Relaxed structures: F-43m InP(110) on Cmcm NaAlF4(010)

3 cells of InP(110) on 4 of NaAlF4(010), with [1-1-2] along [100]; the film is strained by +2.3% and +0.1% in the plane and −0.7% along its normal. The learned potential PET-MAD placed the film on the substrate, for up to three pairs of terminations. DFT then relaxed up to 6 Å on each side of the interface, with the rest of the substrate held and the rest of the film rigid, and the same atoms of each slab alone.

The interface (24 Al, 96 F, 33 In, 24 Na and 33 P atoms), relaxed in r2SCAN+rVV10:
210
Lattice="7.2127 0 0 0 10.4296 0 0 0 57.6" pbc="T T F"
F 3.605 0.036 6.995
F 7.211 0.036 6.995
F 3.606 2.583 7.005
F 7.212 2.583 7.005
Na 1.801 3.917 6.987
Na 5.407 3.917 6.987
F 3.605 5.251 6.995
F 7.211 5.251 6.995
F 3.606 7.798 7.005
F 7.212 7.798 7.005
Na 1.801 9.132 6.987
Na 5.407 9.132 6.987
Al 0 1.304 8.21
Al 3.606 1.304 8.21
Al 0 6.519 8.21
Al 3.606 6.519 8.21
F 1.802 1.302 8.304
F 5.409 1.302 8.304
F 1.802 6.516 8.304
F 5.409 6.516 8.304
F 3.604 2.602 9.516
F 7.21 2.602 9.516
F 0 5.211 9.508
F 3.606 5.211 9.508
F 3.604 7.816 9.516
F 7.21 7.816 9.516
F 0 10.426 9.508
F 3.606 10.426 9.508
F 1.803 3.912 10.718
F 5.41 3.912 10.718
F 1.803 9.127 10.718
F 5.41 9.127 10.718
Al 0.001 3.911 10.783
Al 3.607 3.911 10.783
Al 0.001 9.126 10.783
Al 3.607 9.126 10.783
F 0 2.666 12.046
F 3.606 2.666 12.046
F 0 5.156 12.046
F 3.606 5.156 12.046
F 0 7.881 12.046
F 3.606 7.881 12.046
F 0 10.371 12.046
F 3.606 10.371 12.046
Na 1.803 1.304 12.4
Na 5.41 1.304 12.4
Na 1.803 6.518 12.4
Na 5.41 6.518 12.4
Na 0 3.911 14.014
Na 3.606 3.911 14.014
Na 0 9.126 14.014
Na 3.606 9.126 14.014
F 1.803 0.059 14.368
F 5.41 0.059 14.368
F 1.803 2.549 14.368
F 5.41 2.549 14.368
F 1.803 5.274 14.368
F 5.41 5.274 14.368
F 1.803 7.764 14.368
F 5.41 7.764 14.368
Al 1.803 1.304 15.632
Al 5.41 1.304 15.632
Al 1.803 6.518 15.632
Al 5.41 6.518 15.632
F 0 1.304 15.695
F 3.606 1.304 15.695
F 0 6.518 15.695
F 3.606 6.518 15.695
F 1.803 0 16.898
F 5.41 0 16.898
F 1.803 2.607 16.898
F 5.41 2.607 16.898
F 1.803 5.215 16.898
F 5.41 5.215 16.898
F 1.803 7.822 16.898
F 5.41 7.822 16.898
F 0 3.911 18.102
F 3.606 3.911 18.102
F 0 9.126 18.102
F 3.606 9.126 18.102
Al 1.803 3.911 18.165
Al 5.41 3.911 18.165
Al 1.803 9.126 18.165
Al 5.41 9.126 18.165
F 1.803 2.666 19.429
F 5.41 2.666 19.429
F 1.803 5.156 19.429
F 5.41 5.156 19.429
F 1.803 7.881 19.429
F 5.41 7.881 19.429
F 1.803 10.371 19.429
F 5.41 10.371 19.429
Na 0 1.304 19.782
Na 3.606 1.304 19.782
Na 0 6.518 19.782
Na 3.606 6.518 19.782
Na 1.803 3.911 21.397
Na 5.41 3.911 21.397
Na 1.803 9.126 21.397
Na 5.41 9.126 21.397
F 0 0.059 21.751
F 3.606 0.059 21.751
F 0 2.549 21.751
F 3.606 2.549 21.751
F 0 5.274 21.751
F 3.606 5.274 21.751
F 0 7.764 21.751
F 3.606 7.764 21.751
Al 0 1.296 23.013
Al 3.607 1.306 23.013
Al 3.606 6.523 23.017
Al 7.205 6.515 23.016
F 1.803 1.226 23.091
F 5.412 1.374 23.073
F 1.8 6.356 23.097
F 5.405 6.691 23.094
F 3.534 2.657 24.222
F 7.01 5.176 24.244
F 7.114 10.386 24.25
F 3.71 0.009 24.299
F 0.07 2.572 24.316
F 3.785 5.232 24.29
F 0.203 7.8 24.305
F 3.397 7.83 24.297
F 1.783 4.179 25.357
F 5.404 8.841 25.412
F 5.395 3.652 25.585
Al 3.575 3.909 25.56
Al 7.21 3.902 25.569
Al 3.621 9.134 25.598
Al 7.194 9.14 25.582
F 1.807 9.406 25.589
Na 1.784 6.446 26.393
Na 5.381 1.551 26.735
F 3.331 2.596 26.675
F 7.119 5.206 26.721
F 6.97 10.428 26.749
F 0.189 2.697 26.846
F 3.662 5.161 26.785
F 0.122 7.896 26.794
F 3.487 7.86 26.809
F 3.851 10.377 26.816
Na 1.77 1.058 27.007
Na 5.412 6.629 26.994
P 4.582 2.758 29.557
P 6.937 6.266 29.617
P 2.133 9.774 29.578
In 6.799 3.801 30.12
In 4.375 0.312 30.174
In 1.941 7.333 30.151
In 3.5 3.582 31.728
In 1.073 0.115 31.766
P 1.102 2.69 31.819
P 3.473 6.17 31.806
In 5.88 7.055 31.794
P 5.895 9.63 31.854
In 4.668 0.126 33.916
P 4.671 2.711 33.865
In 7.085 3.587 33.9
P 7.077 6.169 33.89
In 2.27 7.065 33.905
P 2.264 9.652 33.875
In 1.075 0.108 35.958
P 1.082 2.69 35.957
In 3.479 3.584 35.958
P 3.486 6.167 35.957
In 5.883 7.061 35.958
P 5.89 9.643 35.957
In 4.681 0.108 38.025
P 4.688 2.69 38.025
In 7.085 3.584 38.025
P 7.092 6.167 38.025
In 2.277 7.061 38.025
P 2.284 9.643 38.025
In 1.075 0.108 40.093
P 1.082 2.69 40.092
In 3.479 3.584 40.093
P 3.486 6.167 40.092
In 5.883 7.061 40.093
P 5.89 9.643 40.092
In 4.681 0.108 42.16
P 4.688 2.69 42.16
In 7.085 3.584 42.16
P 7.092 6.167 42.16
In 2.277 7.061 42.16
P 2.284 9.643 42.16
In 1.075 0.108 44.228
P 1.082 2.69 44.227
In 3.479 3.584 44.228
P 3.486 6.167 44.227
In 5.883 7.061 44.228
P 5.89 9.643 44.227
In 4.666 0.123 46.259
P 4.664 2.707 46.317
In 7.071 3.599 46.259
P 7.068 6.184 46.317
In 2.262 7.076 46.259
P 2.26 9.66 46.317
P 1.076 2.69 48.343
P 3.48 6.167 48.343
P 5.885 9.643 48.343
In 1.059 0.117 48.431
In 3.463 3.593 48.431
In 5.867 7.07 48.431
In 4.343 0.356 49.977
In 6.747 3.832 49.977
In 1.939 7.309 49.977
P 4.549 2.788 50.624
P 6.953 6.265 50.624
P 2.144 9.741 50.624

The strained slab of F-43m InP(110) alone (33 In and 33 P atoms), relaxed in r2SCAN+rVV10:
66
Lattice="7.2127 0 0 0 10.4296 0 0 0 34.56" pbc="T T F"
P 4.54 2.794 6.738
P 6.944 6.27 6.738
P 2.135 9.747 6.738
In 4.338 0.36 7.388
In 6.742 3.836 7.389
In 1.934 7.313 7.389
In 1.066 0.112 8.929
In 3.47 3.589 8.929
In 5.874 7.065 8.929
P 1.074 2.691 9.028
P 3.478 6.167 9.028
P 5.882 9.644 9.028
In 4.663 0.123 11.106
P 4.657 2.709 11.056
In 7.067 3.599 11.106
P 7.062 6.185 11.056
In 2.259 7.076 11.106
P 2.253 9.662 11.056
In 1.069 0.11 13.146
P 1.076 2.692 13.146
In 3.474 3.586 13.146
P 3.481 6.169 13.146
In 5.878 7.063 13.146
P 5.885 9.645 13.146
In 4.676 0.11 15.214
P 4.683 2.692 15.213
In 7.08 3.586 15.214
P 7.087 6.169 15.213
In 2.272 7.063 15.214
P 2.278 9.645 15.213
In 1.069 0.11 17.281
P 1.076 2.692 17.281
In 3.474 3.586 17.281
P 3.481 6.169 17.281
In 5.878 7.063 17.281
P 5.885 9.645 17.281
In 4.676 0.11 19.349
P 4.683 2.692 19.348
In 7.08 3.586 19.349
P 7.087 6.169 19.348
In 2.272 7.063 19.349
P 2.278 9.645 19.348
In 1.069 0.11 21.416
P 1.076 2.692 21.416
In 3.474 3.586 21.416
P 3.481 6.169 21.416
In 5.878 7.063 21.416
P 5.885 9.645 21.416
In 4.661 0.125 23.448
In 7.065 3.601 23.448
In 2.257 7.078 23.448
P 4.659 2.709 23.506
P 7.063 6.186 23.506
P 2.254 9.662 23.506
P 1.071 2.692 25.531
P 3.475 6.169 25.531
P 5.879 9.645 25.531
In 1.053 0.119 25.62
In 3.457 3.595 25.62
In 5.862 7.072 25.62
In 4.338 0.358 27.166
In 6.742 3.834 27.166
In 1.933 7.311 27.166
P 4.543 2.79 27.812
P 6.948 6.267 27.812
P 2.139 9.743 27.812
